Relaxed point defects in CoPd2 (P4/nmm)

Each is one defect in a periodic cell, named by the atoms that it adds and removes. Nearby atoms may have rearranged, and its site needn't be the most stable one. Unless it was free, the lattice is the bulk crystal's, which may come from another functional.

One interstitial H atom (Co8HPd16, net moment 19.7 μB), relaxed in r2SCAN with the lattice free:
25
Lattice="5.5303 0 0 5.5303 5.5303 0 -13.8258 -13.8258 10.8623" pbc="T T T"
Co 3.539 0.61 0.657
Co 6.131 0.61 0.657
Co 6.131 3.547 0.657
Co 9.069 3.547 0.657
Pd 7.6 2.079 2.265
Pd 2.07 -0.687 2.387
Pd 4.835 2.079 2.387
Pd 4.835 -0.687 2.486
Pd -2.081 -4.832 4.419
Pd 0.69 -4.832 4.419
Pd 0.69 -2.072 4.419
Pd 3.45 -2.072 4.419
H 2.07 -3.452 4.593
Pd -3.461 -6.217 6.442
Pd -0.695 -6.217 6.403
Pd -0.695 -3.452 6.442
Pd 2.07 -3.452 6.478
Pd -7.588 -10.385 8.443
Pd -4.863 -10.385 8.443
Pd -4.863 -7.58 8.443
Pd -2.058 -7.58 8.443
Co -3.461 -8.982 10.062
Co -8.991 -11.747 10.177
Co -6.226 -8.982 10.177
Co -6.226 -11.747 10.284
